Relaxed structures from a DFT study of these cases:
- interstitial Cl in Al3Ta (I4/mmm)
- off-center Cl on Ta's site in Al3Ta (I4/mmm)
- off-center Cl on Al's site in Al3Ta (I4/mmm)

They can include metastable forms and reference structures, such as a clean host or a free molecule. Learned potentials proposed many of the starting structures, and made any amorphous part.

A periodic cell (Al192ClTa64), relaxed in r2SCAN:
257
Lattice="0 0 -17.0105 15.3416 0 -8.5053 0 -15.3416 -8.5053" pbc="T T T"
Ta 9.587 -13.423 -29.765
Al 11.5 -11.5 -29.758
Ta 13.423 -9.587 -29.765
Ta 13.412 -13.412 -29.733
Al 7.668 -13.424 -27.644
Al 11.499 -13.42 -27.64
Al 9.583 -11.502 -27.643
Al 13.42 -11.499 -27.64
Al 11.502 -9.583 -27.643
Al 13.424 -7.668 -27.644
Ta 3.834 -15.339 -25.52
Al 5.755 -13.423 -25.514
Al 9.579 -13.42 -25.529
Al 13.417 -13.417 -25.541
Ta 3.85 -11.498 -25.51
Ta 7.668 -11.502 -25.518
Ta 11.496 -11.496 -25.525
Al 5.759 -9.583 -25.509
Al 9.583 -9.583 -25.52
Al 13.42 -9.579 -25.529
Ta 11.502 -7.668 -25.518
Al 9.583 -5.759 -25.509
Al 13.423 -5.755 -25.514
Ta 11.498 -3.85 -25.51
Ta 15.339 -3.834 -25.52
Al 3.843 -13.416 -23.371
Al 7.664 -13.418 -23.391
Al 11.49 -13.397 -23.421
Al 1.928 -11.505 -23.371
Al 5.756 -11.502 -23.385
Al 9.573 -11.496 -23.4
Al 13.397 -11.49 -23.421
Al 3.841 -9.586 -23.383
Al 7.668 -9.582 -23.391
Al 11.496 -9.573 -23.4
Al 5.755 -7.67 -23.388
Al 9.582 -7.668 -23.391
Al 13.418 -7.664 -23.391
Al 7.67 -5.755 -23.388
Al 11.502 -5.756 -23.385
Al 9.586 -3.841 -23.383
Al 13.416 -3.843 -23.371
Al 11.505 -1.928 -23.371
Al 0.012 -13.418 -23.304
Al 13.418 -0.012 -23.304
Al 11.455 -15.339 -21.48
Al 15.339 -11.455 -21.48
Ta 5.758 -13.423 -21.259
Ta 9.574 -13.414 -21.276
Ta 13.381 -13.381 -21.328
Al 3.845 -11.5 -21.252
Al 7.666 -11.5 -21.268
Al 11.484 -11.484 -21.305
Ta 1.922 -9.586 -21.258
Ta 5.756 -9.585 -21.262
Ta 9.577 -9.577 -21.267
Ta 13.414 -9.574 -21.276
Al 0.001 -7.675 -21.261
Al 3.84 -7.673 -21.265
Al 7.668 -7.668 -21.265
Al 11.5 -7.666 -21.268
Ta 1.926 -5.763 -21.269
Ta 5.756 -5.756 -21.264
Ta 9.585 -5.756 -21.262
Ta 13.423 -5.758 -21.259
Al 7.673 -3.84 -21.265
Al 11.5 -3.845 -21.252
Ta 5.763 -1.926 -21.269
Ta 9.586 -1.922 -21.258
Al 7.675 -0.001 -21.261
Ta 1.935 -13.41 -21.225
Al 0.003 -11.501 -21.244
Ta 13.41 -1.935 -21.225
Al 11.501 -0.003 -21.244
Al 0.002 -13.421 -19.129
Al 3.845 -13.42 -19.131
Al 7.681 -13.428 -19.138
Al 11.463 -13.341 -19.139
Al 1.924 -11.5 -19.132
Al 5.761 -11.505 -19.135
Al 9.564 -11.482 -19.141
Al 13.341 -11.463 -19.139
Al 0.001 -9.583 -19.136
Al 3.841 -9.585 -19.136
Al 7.665 -9.58 -19.137
Al 11.482 -9.564 -19.141
Al 1.92 -7.668 -19.138
Al 5.757 -7.672 -19.137
Al 9.58 -7.665 -19.137
Al 13.428 -7.681 -19.138
Al 3.851 -5.767 -19.138
Al 7.672 -5.757 -19.137
Al 11.505 -5.761 -19.135
Al 0.001 -5.747 -19.148
Al 1.962 -3.878 -19.135
Al 5.767 -3.851 -19.138
Al 9.585 -3.841 -19.136
Al 13.42 -3.845 -19.131
Al 3.878 -1.962 -19.135
Al 7.668 -1.92 -19.138
Al 11.5 -1.924 -19.132
Al 5.747 -0.001 -19.148
Al 9.583 -0.001 -19.136
Al 13.421 -0.002 -19.129
Cl 15.055 -15.055 -18.894
Al 1.925 -13.419 -17.028
Al 5.764 -13.424 -17.017
Al 9.591 -13.422 -17.005
Ta 0.002 -11.495 -17.018
Ta 3.844 -11.501 -17.011
Ta 7.674 -11.504 -17.011
Ta 11.494 -11.494 -17.003
Al 1.924 -9.579 -17.024
Al 5.757 -9.586 -17.012
Al 9.584 -9.584 -17.004
Al 13.422 -9.591 -17.005
Ta 0.001 -7.663 -17.015
Ta 3.84 -7.667 -17.012
Ta 7.67 -7.67 -17.011
Ta 11.504 -7.674 -17.011
Al 1.92 -5.753 -17.004
Al 5.756 -5.756 -17.008
Al 9.586 -5.757 -17.012
Al 13.424 -5.764 -17.017
Ta 3.841 -3.841 -17.006
Ta 7.667 -3.84 -17.012
Ta 11.501 -3.844 -17.011
Al 1.923 -1.923 -17.005
Al 5.753 -1.92 -17.004
Al 9.579 -1.924 -17.024
Al 13.419 -1.925 -17.028
Ta 7.663 -0.001 -17.015
Ta 11.495 -0.002 -17.018
Al 13.413 -13.413 -16.929
Ta 0.036 -0.036 -16.651
Al 1.939 -15.339 -14.915
Al -0.001 -13.409 -14.934
Al 3.853 -13.415 -14.897
Al 7.677 -13.423 -14.884
Al 11.5 -13.419 -14.859
Al 1.942 -11.489 -14.912
Al 5.766 -11.501 -14.891
Al 9.586 -11.503 -14.879
Al 13.419 -11.5 -14.859
Al -0.001 -9.554 -14.919
Al 3.846 -9.576 -14.892
Al 7.672 -9.585 -14.886
Al 11.503 -9.586 -14.879
Al 1.925 -7.664 -14.885
Al 5.758 -7.668 -14.887
Al 9.585 -7.672 -14.886
Al 13.423 -7.677 -14.884
Al 3.84 -5.754 -14.881
Al 7.668 -5.758 -14.887
Al 11.501 -5.766 -14.891
Al 0.001 -5.749 -14.879
Al 13.415 -3.853 -14.897
Al 1.928 -3.844 -14.868
Al 5.754 -3.84 -14.881
Al 9.576 -3.846 -14.892
Al 3.844 -1.928 -14.868
Al 7.664 -1.925 -14.885
Al 11.489 -1.942 -14.912
Al 15.339 -1.939 -14.915
Al 5.749 -0.001 -14.879
Al 9.554 0.001 -14.919
Al 13.409 0.001 -14.934
Al 0.003 -1.963 -14.804
Al 1.963 -0.003 -14.804
Ta 1.942 -13.397 -12.777
Ta 5.765 -13.418 -12.764
Al 3.857 -11.491 -12.792
Al 7.675 -11.502 -12.76
Ta 1.933 -9.575 -12.77
Ta 5.763 -9.58 -12.762
Ta 9.586 -9.586 -12.758
Al 0.001 -7.67 -12.757
Al 3.843 -7.665 -12.766
Al 7.671 -7.671 -12.763
Al 11.502 -7.675 -12.76
Ta 1.92 -5.757 -12.753
Ta 5.756 -5.756 -12.757
Ta 9.58 -5.763 -12.762
Ta 13.418 -5.765 -12.764
Al 11.491 -3.857 -12.792
Al 7.665 -3.843 -12.766
Ta 5.757 -1.92 -12.753
Ta 9.575 -1.933 -12.77
Ta 13.397 -1.942 -12.777
Al 0.002 -0.002 -12.754
Al 7.67 -0.001 -12.757
Al 0.002 -3.845 -12.739
Al 3.843 -3.843 -12.745
Ta 1.935 -1.935 -12.721
Al 3.845 -0.002 -12.739
Al 0.059 -12.939 -10.815
Al 12.939 -0.059 -10.815
Al 0.003 -9.623 -10.656
Al 9.623 -0.003 -10.656
Al 3.871 -13.392 -10.633
Al 5.766 -11.494 -10.635
Al 2.047 -11.425 -10.628
Al 3.875 -9.55 -10.634
Al 7.672 -9.583 -10.633
Al 1.916 -7.68 -10.631
Al 5.764 -7.662 -10.631
Al 9.583 -7.672 -10.633
Al 0.002 -5.762 -10.628
Al 3.838 -5.758 -10.629
Al 7.662 -5.764 -10.631
Al 11.494 -5.766 -10.635
Al 9.55 -3.875 -10.634
Al 13.392 -3.871 -10.633
Al 1.923 -3.842 -10.625
Al 5.758 -3.838 -10.629
Al 11.425 -2.047 -10.628
Al 0.002 -1.923 -10.623
Al 3.842 -1.923 -10.625
Al 7.68 -1.916 -10.631
Al 1.923 -0.002 -10.623
Al 5.762 -0.002 -10.628
Al 1.919 -13.413 -8.501
Ta 0.002 -11.509 -8.498
Al 1.925 -9.588 -8.488
Ta 0.002 -7.686 -8.508
Ta 3.84 -7.672 -8.504
Ta 7.669 -7.669 -8.505
Al 1.92 -5.762 -8.511
Al 5.754 -5.754 -8.502
Ta 0.002 -3.844 -8.503
Ta 3.839 -3.839 -8.5
Ta 7.672 -3.84 -8.504
Al 1.923 -1.923 -8.517
Al 5.762 -1.92 -8.511
Al 9.588 -1.925 -8.488
Al 13.413 -1.919 -8.501
Ta 0.001 -0.001 -8.504
Ta 3.844 -0.002 -8.503
Ta 7.686 -0.002 -8.508
Ta 11.509 -0.002 -8.498
Al 0.003 -9.593 -6.37
Al 1.922 -7.675 -6.377
Al 0.001 -5.771 -6.39
Al 3.84 -5.759 -6.381
Al 1.925 -3.849 -6.388
Al 5.759 -3.84 -6.381
Al 3.849 -1.925 -6.388
Al 7.675 -1.922 -6.377
Al 5.771 -0.001 -6.39
Al 9.593 -0.003 -6.37
Al 0.001 -0.001 -4.454
Al 0 -3.868 -4.326
Al 3.843 -3.843 -4.266
Al 3.868 0 -4.326
Ta 1.918 -1.918 -4.238
Al 0.023 -2.135 -2.21
Al 2.135 -0.023 -2.21

A periodic cell (Al192ClTa64), relaxed in r2SCAN:
257
Lattice="0 0 -17.0105 15.3416 0 -8.5053 0 -15.3416 -8.5053" pbc="T T T"
Al 13.423 -15.321 -31.852
Al 7.66 -15.336 -29.754
Ta 13.427 -13.414 -29.766
Al 11.505 -11.495 -29.759
Al 11.5 -15.334 -29.746
Al 13.426 -15.338 -27.651
Al 5.75 -15.34 -27.641
Al 9.581 -15.336 -27.647
Al 7.666 -13.417 -27.642
Al 11.502 -13.415 -27.647
Al 9.586 -11.499 -27.643
Al 13.426 -11.498 -27.644
Al 11.509 -9.581 -27.64
Al 13.426 -7.649 -27.623
Ta 11.491 -15.325 -25.557
Ta 0.013 -15.333 -25.514
Ta 3.848 -15.334 -25.51
Ta 7.668 -15.339 -25.521
Al 1.932 -13.413 -25.493
Al 5.757 -13.418 -25.514
Al 9.582 -13.415 -25.527
Al 13.427 -13.416 -25.536
Ta 3.841 -11.501 -25.513
Ta 7.668 -11.503 -25.517
Ta 11.506 -11.503 -25.519
Al 5.752 -9.59 -25.512
Al 9.585 -9.592 -25.513
Al 13.425 -9.591 -25.516
Ta 7.661 -7.682 -25.511
Ta 11.5 -7.682 -25.507
Al 9.57 -5.775 -25.477
Ta 11.468 -3.866 -25.469
Al 13.424 -5.791 -25.382
Al 13.427 -1.918 -25.299
Al 13.432 -15.315 -23.48
Al 1.935 -15.334 -23.377
Al 5.758 -15.338 -23.391
Al 9.582 -15.333 -23.415
Al 0.015 -13.408 -23.371
Al 3.845 -13.418 -23.385
Al 7.668 -13.419 -23.396
Al 11.499 -13.419 -23.412
Al 1.925 -11.497 -23.385
Al 5.753 -11.503 -23.389
Al 9.586 -11.504 -23.394
Al 13.426 -11.513 -23.395
Al 3.838 -9.587 -23.388
Al 7.667 -9.591 -23.388
Al 11.504 -9.596 -23.388
Al 5.75 -7.677 -23.387
Al 9.582 -7.685 -23.381
Al 13.424 -7.695 -23.368
Al 7.656 -5.765 -23.38
Al 11.49 -5.77 -23.368
Al 9.571 -3.865 -23.356
Al 13.423 -3.856 -23.347
Al 11.493 -1.918 -23.334
Al 7.671 -15.336 -21.276
Al 11.492 -15.338 -21.315
Ta 1.924 -13.419 -21.266
Ta 5.755 -13.419 -21.264
Ta 9.579 -13.41 -21.27
Ta 13.423 -13.44 -21.256
Al 0.004 -11.496 -21.254
Al 3.837 -11.503 -21.264
Al 7.666 -11.501 -21.269
Al 11.507 -11.511 -21.265
Ta 1.921 -9.585 -21.262
Ta 5.751 -9.589 -21.263
Ta 9.587 -9.593 -21.261
Ta 13.426 -9.602 -21.259
Al 3.838 -7.674 -21.267
Al 7.667 -7.677 -21.26
Al 11.505 -7.682 -21.254
Ta 1.926 -5.757 -21.267
Ta 5.749 -5.758 -21.261
Ta 9.581 -5.764 -21.258
Ta 13.427 -5.763 -21.26
Ta 9.576 -1.918 -21.256
Ta 13.426 -1.918 -21.264
Al 0.007 -15.336 -21.248
Al 7.66 -3.841 -21.249
Al 11.5 -3.843 -21.24
Al 1.927 -15.336 -19.144
Al 9.523 -15.224 -19.14
Al 0.007 -13.417 -19.142
Al 3.842 -13.422 -19.139
Al 7.636 -13.389 -19.133
Al 11.461 -13.397 -19.133
Al 1.922 -11.501 -19.139
Al 5.744 -11.495 -19.137
Al 9.575 -11.492 -19.132
Al 13.426 -11.528 -19.117
Al 0 -9.581 -19.137
Al 3.841 -9.592 -19.137
Al 7.666 -9.587 -19.136
Al 11.509 -9.596 -19.135
Al 1.942 -7.693 -19.135
Al 5.755 -7.677 -19.136
Al 9.586 -7.678 -19.138
Al 13.426 -7.679 -19.139
Al 0.078 -5.81 -19.135
Al 3.85 -5.768 -19.134
Al 7.666 -5.76 -19.137
Al 11.502 -5.762 -19.141
Al 1.96 -3.875 -19.137
Al 5.75 -3.837 -19.135
Al 9.581 -3.841 -19.141
Al 13.426 -3.84 -19.146
Al 3.83 -1.918 -19.126
Al 7.665 -1.918 -19.139
Al 11.503 -1.918 -19.145
Al 13.474 -15.033 -18.997
Ta 0.02 -15.324 -17.052
Ta 11.491 -3.852 -17.052
Ta 3.84 -15.34 -17.016
Ta 7.656 -15.328 -16.998
Ta 11.468 -15.311 -16.964
Al 1.927 -13.416 -17.023
Al 5.748 -13.416 -17.003
Al 9.57 -13.402 -16.972
Ta 0.003 -11.503 -17.015
Ta 3.838 -11.502 -17.012
Ta 7.661 -11.495 -17.006
Ta 11.5 -11.495 -17.001
Al 1.923 -9.592 -17.006
Al 5.752 -9.587 -17.007
Al 9.585 -9.585 -17.008
Al 13.425 -9.586 -17.01
Ta 0.012 -7.682 -17.001
Ta 3.841 -7.676 -17.008
Ta 7.668 -7.675 -17.011
Ta 11.506 -7.674 -17.014
Al 1.932 -5.764 -16.988
Al 5.757 -5.759 -17.009
Al 9.582 -5.762 -17.022
Al 13.427 -5.761 -17.031
Ta 0.013 -3.844 -17.008
Ta 3.848 -3.843 -17.004
Ta 7.668 -3.838 -17.016
Al 5.758 -1.918 -17.013
Al 9.582 -1.918 -17.034
Al 13.427 -1.918 -17.014
Al 13.424 -13.386 -16.877
Al 1.955 -1.918 -16.936
Al 13.432 -3.862 -14.975
Al 11.497 -1.918 -14.981
Al 1.927 -15.332 -14.903
Al 5.746 -15.333 -14.883
Al 9.571 -15.312 -14.851
Al 0.01 -13.421 -14.9
Al 3.836 -13.419 -14.888
Al 7.656 -13.412 -14.875
Al 11.49 -13.407 -14.863
Al 1.922 -11.506 -14.888
Al 5.75 -11.5 -14.882
Al 9.582 -11.492 -14.875
Al 13.424 -11.482 -14.863
Al 0.005 -9.595 -14.884
Al 3.838 -9.59 -14.883
Al 7.667 -9.586 -14.883
Al 11.504 -9.581 -14.883
Al 1.925 -7.68 -14.88
Al 5.753 -7.674 -14.884
Al 9.586 -7.673 -14.889
Al 13.426 -7.664 -14.89
Al 0.015 -5.769 -14.866
Al 3.845 -5.759 -14.88
Al 7.668 -5.758 -14.891
Al 11.499 -5.758 -14.907
Al 1.935 -3.843 -14.872
Al 5.758 -3.839 -14.886
Al 9.582 -3.844 -14.91
Al 0.023 -1.918 -14.851
Al 3.855 -1.918 -14.873
Al 7.675 -1.918 -14.895
Ta 13.46 -1.918 -13.149
Al 3.837 -15.34 -12.763
Ta 1.926 -13.42 -12.762
Ta 5.749 -13.419 -12.756
Ta 9.581 -13.413 -12.753
Al 0.002 -11.511 -12.768
Al 3.838 -11.503 -12.762
Al 7.667 -11.5 -12.755
Ta 1.921 -9.592 -12.757
Ta 5.751 -9.588 -12.758
Ta 9.587 -9.584 -12.756
Ta 13.426 -9.575 -12.754
Al 3.837 -7.674 -12.759
Al 7.666 -7.676 -12.764
Al 11.507 -7.666 -12.76
Ta 1.924 -5.758 -12.761
Ta 5.755 -5.758 -12.758
Ta 9.579 -5.767 -12.765
Ta 13.423 -5.737 -12.751
Al 3.846 -3.837 -12.751
Al 7.671 -3.841 -12.771
Al 11.492 -3.839 -12.81
Ta 1.927 -1.918 -12.761
Ta 5.769 -1.918 -12.756
Ta 9.587 -1.918 -12.77
Al 3.846 0.001 -12.751
Al 0.004 -7.681 -12.749
Al 0.007 -3.841 -12.743
Cl 13.099 -1.918 -10.896
Al 1.96 -15.302 -10.631
Al 0.078 -13.367 -10.63
Al 3.85 -13.409 -10.629
Al 1.942 -11.484 -10.63
Al 5.755 -11.5 -10.631
Al 0 -9.596 -10.631
Al 3.841 -9.585 -10.632
Al 7.666 -9.59 -10.631
Al 1.922 -7.676 -10.633
Al 5.744 -7.682 -10.631
Al 9.575 -7.685 -10.627
Al 0.007 -5.76 -10.637
Al 3.842 -5.755 -10.634
Al 7.636 -5.788 -10.628
Al 11.461 -5.78 -10.628
Al 9.523 -3.953 -10.635
Al 1.927 -3.841 -10.638
Al 5.763 -3.832 -10.632
Al 0.006 -1.918 -10.641
Al 3.846 -1.918 -10.636
Al 7.71 -1.918 -10.606
Al 5.763 -0.003 -10.632
Al 13.474 -4.144 -10.492
Al 10.971 -1.918 -10.426
Ta 0.012 -11.495 -8.496
Al 1.923 -9.585 -8.5
Ta 0.003 -7.674 -8.509
Ta 3.838 -7.675 -8.506
Al 1.927 -5.761 -8.518
Al 5.748 -5.761 -8.498
Ta 0.02 -3.853 -8.547
Ta 3.84 -3.837 -8.511
Ta 7.656 -3.849 -8.492
Al 1.929 -1.918 -8.527
Al 5.752 -1.918 -8.507
Al 9.531 -1.918 -8.258
Al 0.052 -1.918 -6.466
Al 0.005 -9.582 -6.379
Al 1.922 -7.671 -6.383
Al 0.01 -5.756 -6.395
Al 3.836 -5.758 -6.382
Al 1.927 -3.845 -6.398
Al 5.746 -3.844 -6.378
Al 3.832 -1.918 -6.385
Al 7.631 -1.918 -6.34
Al 0.002 -7.666 -4.262
Al 0.002 -3.837 -4.257
Al 3.837 -3.837 -4.257
Ta 1.919 -1.918 -4.25
Al 0.002 0.001 -4.257
Ta 5.745 -1.918 -4.248
Al 0.225 -1.918 -2.038

A periodic cell (Al192ClTa64), relaxed in r2SCAN:
257
Lattice="0 0 -17.0105 15.3416 0 -8.5053 0 -15.3416 -8.5053" pbc="T T T"
Ta 13.424 -9.595 -29.768
Ta 13.424 -13.364 -29.69
Al 7.661 -13.414 -27.636
Al 11.487 -13.402 -27.604
Al 9.576 -11.493 -27.633
Al 13.424 -11.479 -27.616
Al 11.502 -9.58 -27.639
Al 13.424 -7.669 -27.643
Al 5.756 -13.419 -25.512
Al 9.578 -13.416 -25.505
Al 13.424 -13.416 -25.496
Ta 7.668 -11.497 -25.514
Ta 11.504 -11.498 -25.51
Al 9.588 -9.58 -25.513
Al 13.424 -9.577 -25.51
Ta 11.508 -7.662 -25.516
Ta 15.34 -7.662 -25.516
Al 13.424 -5.736 -25.515
Al 3.849 -13.419 -23.386
Al 7.664 -13.417 -23.393
Al 11.501 -13.418 -23.395
Al 1.939 -11.495 -23.383
Al 5.754 -11.496 -23.391
Al 9.581 -11.497 -23.395
Al 13.424 -11.498 -23.393
Al 3.841 -9.581 -23.391
Al 7.671 -9.58 -23.392
Al 11.503 -9.579 -23.394
Al 5.753 -7.671 -23.391
Al 9.591 -7.663 -23.392
Al 13.424 -7.66 -23.391
Al 7.665 -5.76 -23.391
Al 11.513 -5.74 -23.39
Al 15.335 -5.74 -23.39
Al 9.567 -3.847 -23.383
Al 13.424 -3.784 -23.408
Al 0.068 -13.405 -23.35
Al 11.439 -1.937 -23.35
Al 13.424 0 -22.688
Ta 5.752 -13.416 -21.265
Ta 9.571 -13.411 -21.287
Ta 13.424 -13.42 -21.28
Al 0.023 -11.488 -21.257
Al 3.845 -11.494 -21.258
Al 7.662 -11.494 -21.272
Al 11.496 -11.497 -21.285
Ta 1.923 -9.583 -21.262
Ta 5.753 -9.58 -21.264
Ta 9.585 -9.582 -21.268
Ta 13.424 -9.583 -21.272
Al 3.836 -7.67 -21.266
Al 7.67 -7.671 -21.266
Al 11.506 -7.666 -21.265
Ta 5.753 -5.762 -21.264
Ta 9.583 -5.759 -21.262
Ta 13.424 -5.747 -21.263
Al 11.483 -3.854 -21.257
Al 3.844 -3.848 -21.272
Al 7.661 -3.848 -21.258
Ta 5.754 -1.925 -21.265
Ta 1.945 -13.407 -21.239
Ta 13.424 -1.978 -21.185
Ta 9.561 -1.935 -21.239
Al 11.425 0 -21.102
Al 7.647 -13.409 -19.152
Al 11.431 -13.426 -19.185
Al 13.424 -11.45 -19.209
Al 3.859 -1.932 -19.152
Al 0.019 -13.402 -19.099
Al 3.846 -13.414 -19.131
Al 1.93 -11.493 -19.128
Al 5.751 -11.493 -19.138
Al 9.572 -11.489 -19.149
Al 0.004 -9.58 -19.133
Al 3.838 -9.58 -19.135
Al 7.665 -9.581 -19.14
Al 11.495 -9.583 -19.14
Al 1.921 -7.67 -19.137
Al 5.753 -7.671 -19.138
Al 9.585 -7.672 -19.137
Al 13.424 -7.673 -19.138
Al 0.011 -5.758 -19.14
Al 3.841 -5.761 -19.14
Al 7.669 -5.762 -19.135
Al 11.502 -5.761 -19.133
Al 1.934 -3.853 -19.149
Al 13.424 -3.863 -19.11
Al 5.755 -3.848 -19.138
Al 9.576 -3.848 -19.128
Al 7.661 -1.928 -19.131
Al 11.487 -1.939 -19.099
Al 5.752 0 -19.137
Al 9.553 0 -19.103
Al 13.424 0 -19.072
Al 13.424 -13.341 -17.426
Ta 0.234 0 -17.108
Al 1.928 -13.416 -16.999
Al 5.751 -13.419 -17.007
Al 9.527 -13.391 -17.033
Ta 0.003 -11.498 -17.004
Ta 3.839 -11.497 -17.009
Ta 7.655 -11.49 -17.013
Ta 11.5 -11.525 -17.015
Al 1.919 -9.58 -17.008
Al 5.749 -9.579 -17.01
Al 9.588 -9.591 -17.012
Al 13.424 -9.606 -17.009
Ta 3.834 -7.668 -17.011
Ta 7.672 -7.674 -17.011
Ta 11.508 -7.68 -17.011
Ta 15.34 -7.68 -17.011
Al 1.918 -5.75 -17.012
Al 5.757 -5.763 -17.01
Al 9.588 -5.762 -17.008
Al 13.424 -5.765 -17.004
Ta 3.851 -3.852 -17.013
Ta 0.006 -3.817 -17.015
Ta 7.668 -3.845 -17.009
Ta 11.504 -3.844 -17.004
Al 1.98 -1.951 -17.033
Al 5.755 -1.922 -17.007
Al 9.578 -1.925 -16.999
Al 13.424 -1.925 -16.99
Ta 3.856 0 -17.009
Ta 7.667 0 -17.008
Ta 11.501 0 -17.004
Al 0.005 -13.418 -14.89
Al 3.842 -13.417 -14.887
Al 7.658 -13.419 -14.881
Al 13.424 -11.558 -14.903
Al 1.925 -11.497 -14.889
Al 5.752 -11.496 -14.885
Al 9.567 -11.495 -14.878
Al 0.003 -9.579 -14.888
Al 3.836 -9.58 -14.887
Al 7.665 -9.581 -14.885
Al 11.513 -9.602 -14.885
Al 15.335 -9.602 -14.885
Al 1.915 -7.663 -14.886
Al 5.753 -7.671 -14.886
Al 9.591 -7.678 -14.886
Al 13.424 -7.682 -14.886
Al 3.841 -5.76 -14.885
Al 7.671 -5.761 -14.887
Al 11.503 -5.763 -14.888
Al 1.939 -3.847 -14.878
Al 5.754 -3.846 -14.885
Al 9.581 -3.845 -14.889
Al 13.424 -3.844 -14.888
Al 3.849 -1.922 -14.881
Al 7.664 -1.925 -14.887
Al 11.501 -1.924 -14.89
Al 1.934 0 -14.857
Al 5.752 0 -14.887
Al 9.576 0 -14.894
Al 13.424 0 -14.89
Al 11.439 -13.405 -14.845
Al 0.068 -1.937 -14.845
Ta 1.936 -13.411 -12.782
Ta 5.754 -13.416 -12.759
Al 0.011 -11.497 -12.78
Al 3.844 -11.494 -12.767
Al 7.661 -11.494 -12.753
Al 11.483 -11.488 -12.752
Ta 1.921 -9.582 -12.762
Ta 5.753 -9.58 -12.759
Ta 9.583 -9.583 -12.756
Al 0 -7.666 -12.76
Al 3.836 -7.671 -12.761
Al 7.67 -7.67 -12.761
Al 11.506 -7.675 -12.76
Ta 1.923 -5.759 -12.756
Ta 5.753 -5.762 -12.759
Ta 9.585 -5.76 -12.762
Ta 13.424 -5.758 -12.766
Al 0.023 -3.854 -12.752
Al 3.845 -3.848 -12.753
Al 7.662 -3.848 -12.767
Al 11.496 -3.844 -12.78
Ta 5.752 -1.925 -12.759
Ta 9.571 -1.931 -12.782
Ta 13.424 -1.922 -12.774
Al 3.847 0 -12.754
Al 7.657 0 -12.773
Al 11.487 0 -12.799
Ta 9.561 -13.407 -12.734
Ta 1.945 -1.935 -12.734
Al 0.081 0 -12.597
Al 0.075 -13.426 -10.68
Al 13.424 -3.891 -10.704
Al 11.431 -1.916 -10.68
Al 9.53 0 -10.681
Al 13.424 0 -10.746
Al 3.859 -13.409 -10.646
Al 1.934 -11.489 -10.644
Al 5.755 -11.493 -10.633
Al 0.011 -9.583 -10.634
Al 3.841 -9.581 -10.634
Al 7.669 -9.58 -10.63
Al 1.921 -7.672 -10.632
Al 5.753 -7.671 -10.633
Al 9.585 -7.67 -10.632
Al 0.004 -5.761 -10.628
Al 3.838 -5.762 -10.63
Al 7.665 -5.761 -10.634
Al 11.495 -5.758 -10.634
Al 9.572 -3.853 -10.644
Al 1.93 -3.848 -10.623
Al 5.751 -3.848 -10.633
Al 0.019 -1.939 -10.594
Al 3.846 -1.928 -10.625
Al 7.647 -1.932 -10.646
Al 1.953 0 -10.598
Al 5.754 0 -10.632
Al 13.424 -2.001 -8.921
Ta 11.272 0 -8.603
Al 1.98 -13.391 -8.528
Ta 0.006 -11.525 -8.51
Ta 3.851 -11.49 -8.507
Al 1.918 -9.591 -8.507
Al 5.757 -9.579 -8.505
Ta 3.834 -7.674 -8.506
Ta 7.672 -7.668 -8.506
Al 1.919 -5.762 -8.502
Al 5.749 -5.763 -8.505
Al 9.588 -5.75 -8.507
Ta 7.655 -3.852 -8.507
Ta 0.003 -3.844 -8.499
Ta 3.839 -3.845 -8.504
Ta 11.5 -3.817 -8.51
Al 9.527 -1.951 -8.528
Al 1.928 -1.925 -8.494
Al 5.751 -1.922 -8.502
Ta 0.005 0 -8.499
Ta 3.839 0 -8.503
Ta 7.65 0 -8.504
Cl 13.424 0 -7.73
Al 1.915 -7.678 -6.381
Al 0.003 -5.763 -6.383
Al 3.836 -5.761 -6.382
Al 1.925 -3.845 -6.384
Al 5.752 -3.846 -6.38
Al 0.005 -1.924 -6.385
Al 3.842 -1.925 -6.382
Al 7.658 -1.922 -6.375
Al 1.931 0 -6.388
Al 5.754 0 -6.382
Al 9.572 0 -6.352
Al 0 -7.675 -4.254
Ta 1.921 -5.76 -4.257
Al 0.011 -3.844 -4.275
Ta 1.936 -1.931 -4.277
Al 0.02 0 -4.294
Al 3.849 0 -4.267
Al 7.659 0 -4.249
Al 0.075 -1.916 -2.175
Al 1.976 0 -2.176
